Relaxed structures: C2/m Ni3Sn4(001) on Pbca PdSe2(001)

3 cells of Ni3Sn4(001) on 2 of PdSe2(001), with [130] along [110]; the film is strained by −2.8% and −4.7% in the plane and +4.2% along its normal. The learned potential PET-MAD placed the film on the substrate, for up to three pairs of terminations. DFT then relaxed up to 6 Å on each side of the interface, with the rest of the substrate held and the rest of the film rigid, and the same atoms of each slab alone.

The interface (27 Ni, 24 Pd, 48 Se and 36 Sn atoms), relaxed in r2SCAN+rVV10:
135
Lattice="5.7768 5.9009 0 -5.7768 5.9009 0 0 0 50.4" pbc="T T F"
Se -0.633 5.23 6.878
Se -2.249 8.18 6.877
Se 3.528 8.18 6.877
Se -0.633 11.131 6.878
Pd -0.022 2.988 7.667
Pd -2.861 5.936 7.663
Pd 2.916 5.936 7.663
Pd -0.022 8.889 7.667
Se 0.643 0.716 8.321
Se -3.524 3.667 8.322
Se 2.252 3.667 8.322
Se 0.643 6.617 8.321
Se -0.642 3.641 10.689
Se -2.246 6.592 10.688
Se 3.531 6.592 10.688
Se -0.642 9.542 10.689
Pd 0 0 11.393
Pd -2.888 2.95 11.393
Pd 2.888 2.95 11.393
Pd 0 5.901 11.393
Se 0.646 2.25 12.115
Se -3.534 5.2 12.115
Se 2.242 5.2 12.115
Se 0.646 8.151 12.115
Se -0.646 5.2 14.544
Se -2.242 8.151 14.544
Se 3.534 8.151 14.544
Se -0.646 11.101 14.544
Pd 0 2.95 15.266
Pd -2.888 5.901 15.266
Pd 2.888 5.901 15.266
Pd 0 8.851 15.266
Se 0.646 0.701 15.987
Se -3.534 3.651 15.987
Se 2.242 3.651 15.987
Se 0.646 6.601 15.987
Se -0.646 3.651 18.416
Se -2.242 6.601 18.416
Se 3.534 6.601 18.416
Se -0.646 9.552 18.416
Pd 0 0 19.138
Pd -2.888 2.95 19.138
Pd 2.888 2.95 19.138
Pd 0 5.901 19.138
Se 0.646 2.25 19.86
Se -3.534 5.2 19.86
Se 2.242 5.2 19.86
Se 0.646 8.151 19.86
Se -0.646 5.2 22.289
Se -2.242 8.151 22.289
Se 3.534 8.151 22.289
Se -0.646 11.101 22.289
Pd 0 2.95 23.011
Pd -2.888 5.901 23.011
Pd 2.888 5.901 23.011
Pd 0 8.851 23.011
Se 0.659 0.692 23.729
Se 2.244 3.641 23.732
Se -3.551 3.651 23.723
Se 0.634 6.598 23.743
Se 3.687 6.603 25.666
Se -0.637 3.589 25.908
Se -2.321 6.63 26.157
Se -0.883 9.475 26.295
Pd 2.848 8.776 26.41
Pd -0.091 5.808 26.774
Pd 5.573 5.769 27.063
Pd 2.737 2.826 27.175
Se -3.573 5.033 27.396
Se 0.8 7.995 27.5
Se 0.334 2.175 27.709
Se 2.064 5.119 27.654
Ni 1.165 8.479 29.75
Sn -0.653 10.339 29.696
Ni -0.576 2.601 29.807
Sn -2.584 4.173 29.844
Ni -2.526 8.618 29.916
Sn 1.265 4.327 29.999
Sn 3.203 6.966 30.326
Sn -0.749 6.944 30.414
Sn -4.382 6.973 30.517
Ni -4.51 4.669 31.402
Ni -0.699 4.71 31.471
Ni 3.231 4.763 31.496
Sn -0.671 2.382 32.407
Sn 1.26 8.267 32.363
Sn -2.541 8.364 32.486
Sn -2.608 5.091 33.073
Sn 1.266 5.098 33.085
Sn -0.617 11.001 33.057
Ni -4.491 6.821 33.214
Ni -0.659 6.775 33.209
Ni 3.191 6.793 33.21
Ni -0.652 1.214 34.892
Ni -2.578 7.115 34.892
Ni 1.273 7.115 34.892
Sn -2.577 2.943 35.002
Sn 1.274 2.943 35.002
Sn -0.652 8.844 35.002
Sn -4.503 5.63 35.682
Sn -0.652 5.63 35.682
Sn 3.199 5.63 35.682
Ni -0.652 3.372 36.649
Ni 3.199 3.372 36.649
Ni 1.274 9.273 36.649
Sn -0.652 1.118 37.616
Sn -2.578 7.019 37.616
Sn 1.273 7.019 37.616
Sn -2.577 3.807 38.293
Sn 1.274 3.807 38.293
Sn -0.652 9.708 38.293
Ni -4.504 5.535 38.405
Ni -0.653 5.535 38.405
Ni 3.199 5.535 38.405
Ni -2.578 5.845 40.102
Ni 1.273 5.845 40.102
Ni 5.124 5.845 40.102
Sn 1.272 1.641 40.243
Sn -0.653 7.542 40.243
Sn 3.198 7.542 40.243
Sn -0.653 4.327 40.839
Sn 3.198 4.327 40.839
Sn 1.272 10.228 40.839
Ni -0.655 2.018 41.834
Ni -2.58 7.919 41.834
Ni 1.271 7.919 41.834
Sn -2.581 5.699 42.962
Sn 1.27 5.699 42.962
Sn 5.122 5.699 42.962
Ni -0.656 4.1 43.331
Ni 3.195 4.1 43.331
Ni 1.27 10.001 43.331
Sn 1.271 2.455 43.511
Sn -0.655 8.355 43.511
Sn 3.197 8.355 43.511

The strained slab of C2/m Ni3Sn4(001) alone (27 Ni and 36 Sn atoms), relaxed in r2SCAN+rVV10:
63
Lattice="5.7768 5.9009 0 -5.7768 5.9009 0 0 0 26.88" pbc="T T F"
Sn -2.525 4.342 6.624
Sn 1.326 4.339 6.624
Sn -0.599 10.243 6.624
Ni -0.601 2.701 6.768
Ni -2.524 8.602 6.768
Ni 1.326 8.603 6.768
Sn -4.45 7.024 7.194
Sn -0.599 7.023 7.195
Sn 3.25 7.023 7.195
Ni -4.451 4.775 8.263
Ni -0.599 4.774 8.263
Ni 3.251 4.774 8.262
Sn -0.599 2.47 9.264
Sn -2.525 8.371 9.264
Sn 1.326 8.371 9.264
Sn -2.525 5.143 9.851
Sn 1.326 5.143 9.851
Sn -0.6 11.044 9.851
Ni -4.451 6.837 9.994
Ni -0.6 6.837 9.994
Ni 3.252 6.837 9.994
Ni -0.6 1.263 11.681
Ni -2.525 7.164 11.681
Ni 1.326 7.164 11.681
Sn -2.525 2.993 11.791
Sn 1.326 2.993 11.791
Sn -0.599 8.894 11.791
Sn -4.451 5.679 12.471
Sn -0.6 5.679 12.471
Sn 3.252 5.679 12.471
Ni -0.6 3.422 13.438
Ni 3.252 3.422 13.438
Ni 1.326 9.323 13.438
Sn -0.6 1.168 14.405
Sn -2.526 7.069 14.405
Sn 1.326 7.069 14.405
Sn -2.525 3.857 15.082
Sn 1.326 3.857 15.082
Sn -0.599 9.758 15.082
Ni -4.452 5.584 15.194
Ni -0.6 5.584 15.194
Ni 3.251 5.584 15.194
Ni -2.526 5.894 16.891
Ni 1.325 5.895 16.891
Ni 5.176 5.894 16.891
Sn 1.325 1.69 17.033
Sn -0.601 7.591 17.033
Sn 3.25 7.591 17.033
Sn -0.601 4.377 17.628
Sn 3.25 4.377 17.628
Sn 1.325 10.278 17.628
Ni -0.602 2.068 18.623
Ni -2.528 7.969 18.623
Ni 1.323 7.969 18.623
Sn -2.529 5.749 19.751
Sn 1.323 5.749 19.751
Sn 5.174 5.749 19.751
Ni -0.604 4.15 20.121
Ni 3.248 4.15 20.121
Ni 1.322 10.051 20.121
Sn 1.323 2.504 20.301
Sn -0.602 8.405 20.301
Sn 3.249 8.405 20.301
